Relaxed structures: P21/m MoTe2(001) on Pm-3m ScAl3(100)

7 cells of MoTe2(001) on 9 of ScAl3(100), with [130] along [010]; the film is strained by +1.0% and −4.3% in the plane and +2.7% along its normal. The learned potential PET-MAD placed the film on the substrate, for up to three pairs of terminations. DFT then relaxed up to 6 Å on each side of the interface, with the rest of the substrate held and the rest of the film rigid, and the same atoms of each slab alone.

The interface (81 Al, 28 Mo, 27 Sc and 56 Te atoms), relaxed in r2SCAN+rVV10:
192
Lattice="-12.2383 0 0 -4.0794 -12.2383 0 0 0 38.4" pbc="T T F"
Al -14.28 -12.236 7.215
Al -10.2 -12.236 7.215
Al -6.121 -12.236 7.215
Al -12.238 -10.201 7.216
Al -8.158 -10.201 7.216
Al -4.079 -10.201 7.216
Al -14.28 -8.157 7.215
Al -10.2 -8.157 7.215
Al -6.121 -8.157 7.215
Al -12.238 -6.122 7.216
Al -8.158 -6.122 7.216
Al -4.079 -6.122 7.216
Al -10.2 -4.077 7.215
Al -6.121 -4.077 7.215
Al -2.042 -4.077 7.215
Al -12.238 -2.042 7.216
Al -8.158 -2.042 7.216
Al -4.079 -2.042 7.216
Al -14.279 -10.198 9.257
Al -10.199 -10.198 9.257
Al -6.12 -10.198 9.257
Sc -12.24 -8.16 9.316
Sc -8.161 -8.16 9.316
Sc -4.081 -8.16 9.316
Al -10.199 -6.118 9.257
Al -6.12 -6.118 9.257
Al -2.04 -6.118 9.257
Sc -12.24 -4.08 9.316
Sc -8.161 -4.08 9.316
Sc -4.081 -4.08 9.316
Al -10.199 -2.039 9.257
Al -6.12 -2.039 9.257
Al -2.041 -2.039 9.257
Sc -8.161 -0.001 9.316
Sc -4.081 -0.001 9.316
Sc -0.002 -0.001 9.316
Al -12.241 -10.2 11.345
Al -8.161 -10.2 11.345
Al -4.082 -10.2 11.345
Al -14.278 -8.158 11.346
Al -10.198 -8.158 11.346
Al -6.119 -8.158 11.346
Al -12.241 -6.12 11.345
Al -8.161 -6.12 11.345
Al -4.082 -6.12 11.345
Al -10.198 -4.079 11.346
Al -6.119 -4.079 11.346
Al -2.039 -4.079 11.346
Al -12.241 -2.041 11.345
Al -8.161 -2.041 11.345
Al -4.082 -2.041 11.345
Al -10.198 0.001 11.346
Al -6.119 0.001 11.346
Al -2.039 0.001 11.346
Al -14.279 -10.209 13.387
Al -10.204 -10.199 13.412
Al -6.122 -10.203 13.368
Sc -12.235 -8.159 13.412
Sc -4.079 -8.165 13.397
Sc -8.166 -8.145 13.388
Al -14.272 -6.112 13.373
Al -10.201 -6.113 13.402
Al -6.13 -6.117 13.399
Sc -12.227 -4.074 13.411
Sc -8.17 -4.074 13.416
Sc -4.092 -4.077 13.402
Al -10.198 -2.042 13.428
Al -6.134 -2.043 13.389
Al -2.043 -2.043 13.394
Sc -12.237 -0.016 13.388
Sc -8.162 -0.008 13.409
Sc -4.094 -0.003 13.413
Al -8.136 -10.161 15.445
Al -4.092 -10.242 15.437
Al -14.265 -8.173 15.432
Al -6.153 -8.175 15.437
Al -4.068 -6.104 15.418
Al -4.111 -2.052 15.444
Al -6.098 -12.232 15.451
Al -12.258 -10.223 15.485
Al -10.175 -8.111 15.476
Al -12.245 -6.1 15.482
Al -8.166 -6.118 15.507
Al -10.21 -4.074 15.528
Al -6.137 -4.064 15.5
Al -2.04 -4.084 15.474
Al -12.25 -2.044 15.507
Al -8.172 -2.037 15.534
Al -10.206 -0.02 15.498
Al -6.167 -0.018 15.493
Al -14.302 -10.214 17.333
Al -10.175 -10.148 17.264
Al -6.074 -6.162 17.284
Al -2.076 -6.147 17.327
Al -2.099 -2.029 17.306
Sc -8.148 -12.231 17.427
Al -6.128 -10.195 17.361
Sc -4.09 -8.168 17.388
Al -10.2 -6.117 17.392
Al -10.233 -2.023 17.362
Al -6.105 -2.028 17.438
Sc -12.248 -8.145 17.523
Sc -4.064 -4.068 17.593
Sc -4.109 -12.199 17.693
Sc -12.316 -4.125 17.708
Sc -8.17 -4.097 17.674
Sc -8.118 -8.158 17.75
Sc -8.203 -0.013 17.76
Te -12.728 -2.043 19.924
Te -10.605 -10.84 20.101
Te -13.381 -8.965 20.1
Te -4.089 -7.328 20.063
Te -7.046 -5.522 20.09
Te -9.911 -3.799 20.072
Te -3.542 -0.266 20.195
Te -4.372 -10.868 20.549
Te -13.115 -5.544 20.551
Te -3.881 -3.811 20.608
Te -9.628 -0.326 20.626
Te -7.406 -9.043 20.658
Te -10.286 -7.349 20.676
Te -6.816 -2.077 20.762
Mo -14.515 -7.554 22.039
Mo -5.167 -5.876 21.998
Mo -11 -2.331 22.04
Mo -1.578 -0.679 21.996
Mo -8.859 -11.014 22.092
Mo -11.64 -9.339 22.105
Mo -4.997 -8.703 22.141
Mo -8.202 -4.06 22.142
Mo -1.55 -3.374 22.119
Mo -14.349 -10.379 22.183
Mo -8.092 -6.8 22.233
Mo -10.87 -5.143 22.211
Mo -4.532 -1.612 22.244
Mo -11.475 -12.123 22.321
Te -6.432 -10.702 23.543
Te -2.922 -5.377 23.595
Te -5.853 -3.688 23.633
Te -11.647 -0.155 23.621
Te -9.363 -8.865 23.698
Te -12.26 -7.127 23.652
Te -8.799 -1.902 23.723
Te -6.173 -7.221 24.095
Te -12.032 -3.685 24.145
Te -2.64 -1.923 24.125
Te -12.626 -10.665 24.243
Te -3.257 -8.924 24.15
Te -9.137 -5.418 24.26
Te -5.579 -0.168 24.265
Te -5.286 -12.037 27.288
Te -8.2 -10.289 27.288
Te -11.114 -8.541 27.288
Te -14.028 -6.792 27.288
Te -4.704 -5.044 27.288
Te -7.618 -3.296 27.288
Te -10.531 -1.547 27.288
Te -11.397 -12.028 27.874
Te -14.311 -10.28 27.874
Te -4.987 -8.532 27.874
Te -7.901 -6.784 27.874
Te -10.815 -5.035 27.874
Te -1.49 -3.287 27.874
Te -4.404 -1.538 27.874
Mo -7.089 -11.75 29.263
Mo -10.003 -10.002 29.263
Mo -12.917 -8.253 29.263
Mo -3.592 -6.505 29.263
Mo -6.506 -4.757 29.263
Mo -9.42 -3.008 29.263
Mo -12.334 -1.26 29.263
Mo -4.35 -10.736 29.464
Mo -7.264 -8.987 29.464
Mo -10.178 -7.239 29.464
Mo -13.092 -5.491 29.464
Mo -3.767 -3.742 29.464
Mo -6.681 -1.994 29.464
Mo -9.595 -0.246 29.464
Te -9.368 -12.212 30.87
Te -12.282 -10.464 30.87
Te -2.958 -8.715 30.87
Te -5.872 -6.967 30.87
Te -8.786 -5.219 30.87
Te -11.7 -3.47 30.87
Te -2.375 -1.722 30.87
Te -15.479 -12.203 31.434
Te -6.155 -10.454 31.434
Te -9.069 -8.706 31.434
Te -11.983 -6.958 31.434
Te -2.658 -5.209 31.434
Te -5.572 -3.461 31.434
Te -8.486 -1.713 31.434

The strained slab of P21/m MoTe2(001) alone (28 Mo and 56 Te atoms), relaxed in r2SCAN+rVV10:
84
Lattice="-12.2383 0 0 -4.0794 -12.2383 0 0 0 25.6" pbc="T T F"
Te -10.5 -10.71 7.139
Te -13.414 -8.962 7.138
Te -4.089 -7.214 7.139
Te -7.002 -5.467 7.138
Te -9.916 -3.717 7.14
Te -12.83 -1.97 7.138
Te -3.505 -0.221 7.14
Te -4.432 -10.742 7.705
Te -7.346 -8.994 7.705
Te -10.261 -7.245 7.705
Te -13.173 -5.497 7.706
Te -3.849 -3.748 7.705
Te -6.763 -2 7.705
Te -9.677 -0.251 7.705
Mo -8.704 -11.029 9.111
Mo -11.619 -9.28 9.11
Mo -14.531 -7.533 9.11
Mo -5.207 -5.784 9.111
Mo -8.12 -4.037 9.111
Mo -11.036 -2.287 9.11
Mo -1.709 -0.54 9.111
Mo -11.463 -12.04 9.297
Mo -14.378 -10.29 9.296
Mo -5.053 -8.543 9.296
Mo -7.968 -6.794 9.296
Mo -10.879 -5.047 9.297
Mo -1.557 -3.297 9.296
Mo -4.471 -1.549 9.296
Te -6.415 -10.577 10.69
Te -9.33 -8.829 10.69
Te -12.242 -7.08 10.69
Te -2.918 -5.332 10.69
Te -5.832 -3.584 10.691
Te -8.745 -1.836 10.69
Te -11.659 -0.087 10.69
Te -12.575 -10.597 11.271
Te -3.251 -8.848 11.271
Te -6.165 -7.101 11.271
Te -9.077 -5.352 11.272
Te -11.992 -3.605 11.271
Te -2.668 -1.856 11.271
Te -5.581 -0.107 11.272
Te -4.687 -10.948 14.29
Te -7.601 -9.199 14.29
Te -10.515 -7.451 14.29
Te -13.429 -5.703 14.29
Te -4.104 -3.954 14.29
Te -7.018 -2.206 14.29
Te -9.932 -0.458 14.29
Te -10.798 -10.939 14.876
Te -13.712 -9.191 14.876
Te -4.387 -7.442 14.876
Te -7.301 -5.694 14.876
Te -10.215 -3.945 14.876
Te -0.891 -2.197 14.876
Te -3.805 -0.449 14.876
Mo -6.489 -10.66 16.265
Mo -9.403 -8.912 16.265
Mo -12.317 -7.164 16.265
Mo -2.993 -5.415 16.265
Mo -5.907 -3.667 16.265
Mo -8.821 -1.919 16.265
Mo -11.735 -0.17 16.265
Mo -13.075 -11.394 16.466
Mo -3.751 -9.646 16.466
Mo -6.665 -7.898 16.466
Mo -9.579 -6.149 16.466
Mo -12.493 -4.401 16.466
Mo -3.168 -2.653 16.466
Mo -6.082 -0.904 16.466
Te -8.769 -11.122 17.871
Te -11.683 -9.374 17.871
Te -14.597 -7.625 17.871
Te -5.272 -5.877 17.871
Te -8.186 -4.129 17.871
Te -11.1 -2.381 17.871
Te -1.776 -0.632 17.871
Te -14.88 -11.113 18.436
Te -5.556 -9.365 18.436
Te -8.469 -7.616 18.436
Te -11.383 -5.868 18.436
Te -2.059 -4.12 18.436
Te -4.973 -2.371 18.436
Te -7.887 -0.623 18.436

The interface (81 Al, 28 Mo, 27 Sc and 56 Te atoms), relaxed in r2SCAN+rVV10:
192
Lattice="-12.2383 0 0 -4.0794 -12.2383 0 0 0 38.4" pbc="T T F"
Al -14.28 -12.236 7.221
Al -10.2 -12.236 7.221
Al -6.121 -12.236 7.221
Al -12.238 -10.201 7.222
Al -8.158 -10.201 7.222
Al -4.079 -10.201 7.222
Al -14.28 -8.157 7.221
Al -10.2 -8.157 7.221
Al -6.121 -8.157 7.221
Al -12.238 -6.122 7.222
Al -8.158 -6.122 7.222
Al -4.079 -6.122 7.222
Al -10.2 -4.077 7.221
Al -6.121 -4.077 7.221
Al -2.042 -4.077 7.221
Al -12.238 -2.042 7.222
Al -8.158 -2.042 7.222
Al -4.079 -2.042 7.222
Al -14.279 -10.198 9.263
Al -10.199 -10.198 9.263
Al -6.12 -10.198 9.263
Sc -12.24 -8.16 9.322
Sc -8.161 -8.16 9.322
Sc -4.081 -8.16 9.322
Al -10.199 -6.118 9.263
Al -6.12 -6.118 9.263
Al -2.04 -6.118 9.263
Sc -12.24 -4.08 9.322
Sc -8.161 -4.08 9.322
Sc -4.081 -4.08 9.322
Al -10.199 -2.039 9.263
Al -6.12 -2.039 9.263
Al -2.041 -2.039 9.263
Sc -8.161 -0.001 9.322
Sc -4.081 -0.001 9.322
Sc -0.002 -0.001 9.322
Al -12.241 -10.2 11.351
Al -8.161 -10.2 11.351
Al -4.082 -10.2 11.351
Al -14.278 -8.158 11.351
Al -10.198 -8.158 11.351
Al -6.119 -8.158 11.351
Al -12.241 -6.12 11.351
Al -8.161 -6.12 11.351
Al -4.082 -6.12 11.351
Al -10.198 -4.079 11.351
Al -6.119 -4.079 11.351
Al -2.039 -4.079 11.351
Al -12.241 -2.041 11.351
Al -8.161 -2.041 11.351
Al -4.082 -2.041 11.351
Al -10.198 0.001 11.351
Al -6.119 0.001 11.351
Al -2.039 0.001 11.351
Sc -8.162 -12.232 13.406
Al -14.276 -10.2 13.418
Al -10.201 -10.19 13.398
Al -6.119 -10.194 13.376
Sc -12.238 -8.153 13.418
Sc -4.066 -8.157 13.42
Sc -8.163 -8.143 13.397
Al -14.266 -6.117 13.396
Al -10.203 -6.117 13.434
Al -6.118 -6.115 13.401
Sc -12.229 -4.085 13.423
Sc -8.173 -4.082 13.421
Sc -4.07 -4.082 13.409
Al -10.2 -2.045 13.414
Al -6.128 -2.045 13.38
Al -2.032 -2.042 13.405
Sc -12.233 -0.014 13.396
Sc -8.165 -0.001 13.42
Al -10.221 -12.224 15.447
Al -6.087 -12.222 15.446
Al -8.148 -10.152 15.447
Al -4.093 -2.056 15.424
Al -12.229 -10.179 15.503
Al -4.101 -10.237 15.457
Al -6.142 -8.165 15.459
Al -14.235 -8.145 15.502
Al -10.193 -8.134 15.509
Al -12.228 -6.119 15.545
Al -8.151 -6.114 15.515
Al -4.05 -6.106 15.45
Al -10.195 -4.082 15.54
Al -6.121 -4.072 15.482
Al -2.022 -4.095 15.51
Al -8.157 -2.053 15.497
Al -12.237 -2.041 15.52
Al -10.225 -0.04 15.491
Al -14.31 -10.246 17.291
Al -10.174 -10.178 17.341
Al -6.061 -6.127 17.31
Al -6.081 -2.011 17.344
Al -2.093 -2 17.297
Sc -8.152 -12.232 17.388
Al -6.118 -10.2 17.374
Sc -4.094 -8.164 17.438
Al -10.167 -6.131 17.374
Al -2.058 -6.131 17.445
Al -10.206 -2.039 17.395
Sc -4.096 -4.09 17.6
Sc -8.164 -0.018 17.569
Sc -8.128 -8.188 17.711
Sc -12.234 -4.062 17.709
Sc -8.091 -4.035 17.705
Sc -4.124 -12.232 17.769
Sc -12.199 -8.14 17.761
Te -7.618 -6.045 19.944
Te -11.04 -11.348 20.118
Te -13.803 -9.474 20.137
Te -10.421 -4.283 20.087
Te -1.058 -2.549 20.095
Te -4.016 -0.745 20.084
Te -4.56 -7.818 20.207
Te -7.811 -9.445 20.572
Te -4.226 -4.272 20.625
Te -7.227 -2.527 20.566
Te -4.782 -11.282 20.677
Te -10.715 -7.754 20.655
Te -10.036 -0.731 20.694
Te -13.518 -6 20.77
Mo -6.522 -7.396 22.013
Mo -2.936 -2.203 22.012
Mo -12.766 -10.982 22.134
Mo -3.327 -9.305 22.111
Mo -9.346 -5.746 22.069
Mo -6.58 -4.691 22.136
Mo -5.832 -0.516 22.061
Mo -7.202 -11.605 22.161
Mo -10.076 -9.932 22.211
Mo -12.134 -4.016 22.153
Mo -9.454 -2.945 22.236
Mo -12.224 -1.289 22.241
Mo -3.545 -6.48 22.253
Mo -12.943 -8.189 22.35
Te -5.753 -9.615 23.563
Te -8.689 -7.921 23.646
Te -2.243 -4.394 23.645
Te -5.186 -2.7 23.607
Te -15.053 -11.457 23.717
Te -11.542 -6.171 23.749
Te -8.078 -0.956 23.683
Te -5.449 -6.144 24.127
Te -1.919 -0.853 24.097
Te -8.928 -11.393 24.178
Te -8.308 -4.399 24.178
Te -11.792 -9.643 24.274
Te -14.766 -7.917 24.289
Te -11.2 -2.664 24.277
Te -13.296 -11.761 27.306
Te -3.972 -10.012 27.306
Te -6.885 -8.264 27.306
Te -9.799 -6.516 27.306
Te -12.713 -4.768 27.306
Te -3.389 -3.019 27.306
Te -6.303 -1.271 27.306
Te -7.182 -11.769 27.89
Te -10.096 -10.021 27.89
Te -13.01 -8.272 27.89
Te -3.686 -6.524 27.89
Te -6.599 -4.776 27.89
Te -9.513 -3.027 27.89
Te -12.427 -1.279 27.89
Mo -11.491 -12.047 29.279
Mo -14.405 -10.299 29.279
Mo -5.08 -8.551 29.279
Mo -7.994 -6.803 29.279
Mo -10.908 -5.054 29.279
Mo -1.584 -3.306 29.279
Mo -4.498 -1.558 29.279
Mo -4.902 -11.316 29.476
Mo -7.816 -9.568 29.476
Mo -10.729 -7.819 29.476
Mo -13.643 -6.071 29.476
Mo -4.319 -4.323 29.476
Mo -7.233 -2.575 29.476
Mo -10.147 -0.826 29.476
Te -9.211 -11.595 30.889
Te -12.125 -9.847 30.889
Te -2.801 -8.099 30.889
Te -5.715 -6.35 30.889
Te -8.629 -4.602 30.889
Te -11.542 -2.854 30.889
Te -2.218 -1.105 30.889
Te -15.338 -11.605 31.446
Te -6.014 -9.857 31.446
Te -8.928 -8.109 31.446
Te -11.842 -6.36 31.446
Te -2.517 -4.612 31.446
Te -5.431 -2.864 31.446
Te -8.345 -1.115 31.446

The strained slab of P21/m MoTe2(001) alone (28 Mo and 56 Te atoms), relaxed in r2SCAN+rVV10:
84
Lattice="-12.2383 0 0 -4.0794 -12.2383 0 0 0 25.6" pbc="T T F"
Te -10.856 -11.114 7.121
Te -13.77 -9.366 7.121
Te -4.446 -7.617 7.122
Te -7.36 -5.869 7.121
Te -10.274 -4.121 7.121
Te -0.949 -2.372 7.121
Te -3.862 -0.624 7.121
Te -4.683 -11.08 7.685
Te -7.598 -9.331 7.685
Te -10.511 -7.583 7.685
Te -13.425 -5.835 7.685
Te -4.101 -4.086 7.685
Te -7.015 -2.338 7.685
Te -9.929 -0.589 7.685
Mo -12.65 -10.798 9.097
Mo -3.325 -9.05 9.097
Mo -6.24 -7.301 9.097
Mo -9.153 -5.553 9.097
Mo -12.067 -3.805 9.097
Mo -2.743 -2.056 9.097
Mo -5.656 -0.308 9.097
Mo -6.975 -11.539 9.273
Mo -9.888 -9.791 9.273
Mo -12.802 -8.043 9.273
Mo -3.478 -6.295 9.273
Mo -6.391 -4.546 9.273
Mo -9.306 -2.798 9.273
Mo -12.218 -1.05 9.273
Te -14.939 -11.26 10.676
Te -5.615 -9.511 10.675
Te -8.529 -7.763 10.676
Te -11.443 -6.015 10.676
Te -2.118 -4.266 10.676
Te -5.032 -2.518 10.676
Te -7.946 -0.769 10.675
Te -8.764 -11.219 11.253
Te -11.677 -9.47 11.253
Te -14.592 -7.722 11.253
Te -5.267 -5.973 11.253
Te -8.181 -4.225 11.253
Te -11.095 -2.477 11.254
Te -1.77 -0.728 11.253
Te -13.171 -11.639 14.289
Te -3.847 -9.891 14.289
Te -6.761 -8.143 14.289
Te -9.674 -6.394 14.289
Te -12.588 -4.646 14.289
Te -3.264 -2.898 14.289
Te -6.178 -1.149 14.289
Te -7.057 -11.648 14.872
Te -9.971 -9.899 14.872
Te -12.885 -8.151 14.872
Te -3.561 -6.403 14.872
Te -6.475 -4.654 14.872
Te -9.388 -2.906 14.872
Te -12.302 -1.158 14.872
Mo -11.366 -11.926 16.262
Mo -14.28 -10.178 16.262
Mo -4.955 -8.429 16.262
Mo -7.869 -6.681 16.262
Mo -10.783 -4.933 16.262
Mo -1.459 -3.184 16.262
Mo -4.373 -1.436 16.262
Mo -4.777 -11.195 16.458
Mo -7.691 -9.446 16.458
Mo -10.604 -7.698 16.458
Mo -13.518 -5.95 16.458
Mo -4.194 -4.201 16.458
Mo -7.108 -2.453 16.458
Mo -10.022 -0.705 16.458
Te -9.086 -11.474 17.871
Te -12 -9.726 17.871
Te -2.676 -7.977 17.871
Te -5.59 -6.229 17.871
Te -8.504 -4.481 17.871
Te -11.418 -2.732 17.871
Te -2.093 -0.984 17.871
Te -15.213 -11.484 18.428
Te -5.889 -9.736 18.428
Te -8.803 -7.987 18.428
Te -11.717 -6.239 18.428
Te -2.392 -4.491 18.428
Te -5.306 -2.742 18.428
Te -8.22 -0.994 18.428

The interface (81 Al, 28 Mo, 27 Sc and 56 Te atoms), relaxed in r2SCAN+rVV10:
192
Lattice="-12.2383 0 0 -4.0794 -12.2383 0 0 0 38.4" pbc="T T F"
Sc -12.239 -12.235 7.285
Sc -8.159 -12.235 7.285
Sc -4.08 -12.235 7.285
Al -14.278 -10.194 7.263
Al -10.199 -10.194 7.263
Al -6.12 -10.194 7.263
Sc -12.239 -8.156 7.285
Sc -8.159 -8.156 7.285
Sc -4.08 -8.156 7.285
Al -10.199 -6.114 7.263
Al -6.12 -6.114 7.263
Al -2.04 -6.114 7.263
Sc -12.239 -4.076 7.285
Sc -8.159 -4.076 7.285
Sc -4.08 -4.076 7.285
Al -10.199 -2.035 7.263
Al -6.12 -2.035 7.263
Al -2.04 -2.035 7.263
Al -14.276 -12.232 9.293
Al -10.197 -12.232 9.293
Al -6.117 -12.232 9.293
Al -12.238 -10.195 9.292
Al -8.159 -10.195 9.292
Al -4.079 -10.195 9.292
Al -14.276 -8.152 9.293
Al -10.197 -8.152 9.293
Al -6.117 -8.152 9.293
Al -12.238 -6.116 9.292
Al -8.159 -6.116 9.292
Al -4.079 -6.116 9.292
Al -10.197 -4.073 9.293
Al -6.117 -4.073 9.293
Al -2.038 -4.073 9.293
Al -12.238 -2.037 9.292
Al -8.158 -2.037 9.292
Al -4.079 -2.037 9.292
Al -14.277 -10.197 11.36
Al -10.198 -10.197 11.36
Al -6.118 -10.197 11.36
Sc -12.238 -8.158 11.367
Sc -8.159 -8.158 11.367
Sc -4.08 -8.158 11.367
Al -10.198 -6.117 11.36
Al -6.118 -6.117 11.36
Al -2.039 -6.117 11.36
Sc -12.239 -4.079 11.367
Sc -8.159 -4.079 11.367
Sc -4.08 -4.079 11.367
Al -10.198 -2.038 11.36
Al -6.118 -2.038 11.36
Al -2.039 -2.038 11.36
Sc -8.159 0.001 11.367
Sc -4.08 0.001 11.367
Sc 0 0.001 11.367
Al -6.128 -12.221 13.412
Al -12.239 -10.198 13.385
Al -8.164 -10.194 13.422
Al -4.086 -10.195 13.393
Al -10.198 -8.155 13.409
Al -6.117 -8.158 13.421
Al -14.287 -8.141 13.395
Al -12.233 -6.104 13.394
Al -8.155 -6.122 13.406
Al -4.091 -6.112 13.406
Al -10.204 -4.077 13.413
Al -6.127 -4.08 13.413
Al -2.039 -4.073 13.407
Al -12.243 -2.039 13.399
Al -8.154 -2.05 13.412
Al -4.098 -2.03 13.395
Al -10.201 -0.014 13.401
Al -6.131 0.001 13.411
Sc -16.311 -12.234 15.411
Al -14.281 -10.191 15.373
Sc -4.061 -8.161 15.429
Sc -12.266 -8.136 15.393
Al -10.209 -6.106 15.426
Sc -8.177 -4.124 15.444
Sc -4.079 -4.038 15.405
Al -2.053 -2.027 15.408
Sc -8.182 -0.005 15.43
Sc -4.115 -0.002 15.445
Al -10.241 -10.197 15.494
Sc -8.154 -8.138 15.46
Al -6.098 -6.118 15.515
Al -2.049 -6.089 15.505
Sc -12.246 -4.058 15.456
Al -10.215 -2.053 15.522
Al -6.137 -2.044 15.497
Al -6.108 -10.188 15.569
Al -14.268 -12.112 17.431
Al -12.273 -10.162 17.434
Al -8.227 -10.193 17.401
Al -14.285 -8.257 17.45
Al -10.248 -8.061 17.374
Al -12.213 -6.093 17.393
Al -4.061 -6.081 17.416
Al -6.104 -4.085 17.427
Al -8.172 -2.092 17.419
Al -12.286 -2.025 17.44
Al -2.052 -0.13 17.398
Al -10.317 -12.23 17.546
Al -4.042 -10.211 17.465
Al -2.081 -3.919 17.504
Al -6.006 -8.119 17.579
Al -8.083 -6.166 17.629
Al -10.22 -4.156 17.582
Al -4.174 -1.973 17.595
Te -13.981 -6.574 19.825
Te -5.255 -11.774 19.927
Te -11.097 -8.37 19.943
Te -4.681 -4.83 19.899
Te -10.521 -1.271 19.86
Te -8.148 -10.067 20.04
Te -7.574 -3.045 19.965
Te -11.398 -11.852 20.502
Te -5.041 -8.351 20.474
Te -7.952 -6.566 20.486
Te -10.811 -4.808 20.479
Te -1.512 -3.125 20.483
Te -4.397 -1.377 20.499
Te -14.314 -10.094 20.578
Mo -15.714 -12.087 21.911
Mo -6.302 -10.382 21.934
Mo -9.331 -8.575 21.906
Mo -12.184 -6.862 21.871
Mo -2.853 -5.129 21.87
Mo -5.749 -3.353 21.923
Mo -8.748 -1.584 21.896
Mo -2.689 -7.882 22.044
Mo -5.67 -6.124 22.026
Mo -11.46 -2.641 22.045
Mo -9.181 -11.398 22.081
Mo -12.014 -9.679 22.093
Mo -8.562 -4.377 22.056
Mo -2.086 -0.949 22.054
Te -12.821 -4.684 23.446
Te -13.428 -11.671 23.507
Te -4.062 -9.898 23.489
Te -7.008 -8.162 23.46
Te -9.93 -6.408 23.482
Te -3.486 -2.952 23.48
Te -6.453 -1.191 23.493
Te -7.319 -11.726 24.026
Te -13.14 -8.172 24.023
Te -3.85 -6.443 24.002
Te -6.752 -4.693 24.033
Te -9.669 -2.93 24.033
Te -12.564 -1.202 24.049
Te -10.215 -9.917 24.068
Te -11.761 -12.194 27.147
Te -14.675 -10.446 27.147
Te -5.351 -8.698 27.147
Te -8.264 -6.949 27.147
Te -11.178 -5.201 27.147
Te -1.854 -3.453 27.147
Te -4.768 -1.704 27.147
Te -5.634 -12.186 27.733
Te -8.548 -10.437 27.733
Te -11.462 -8.689 27.733
Te -14.376 -6.941 27.733
Te -5.051 -5.192 27.733
Te -7.965 -3.444 27.733
Te -10.879 -1.696 27.733
Mo -13.564 -11.907 29.122
Mo -4.239 -10.159 29.122
Mo -7.153 -8.41 29.122
Mo -10.067 -6.662 29.122
Mo -12.981 -4.914 29.122
Mo -3.656 -3.165 29.122
Mo -6.57 -1.417 29.122
Mo -10.825 -10.893 29.323
Mo -13.739 -9.144 29.323
Mo -4.415 -7.396 29.323
Mo -7.328 -5.648 29.323
Mo -10.242 -3.899 29.323
Mo -0.918 -2.151 29.323
Mo -3.832 -0.403 29.323
Te -6.519 -10.621 30.729
Te -9.433 -8.872 30.729
Te -12.347 -7.124 30.729
Te -3.022 -5.376 30.729
Te -5.936 -3.627 30.729
Te -8.85 -1.879 30.729
Te -11.764 -0.131 30.729
Te -12.63 -10.611 31.293
Te -3.305 -8.863 31.293
Te -6.219 -7.115 31.293
Te -9.133 -5.366 31.293
Te -12.047 -3.618 31.293
Te -2.723 -1.87 31.293
Te -5.636 -0.121 31.293
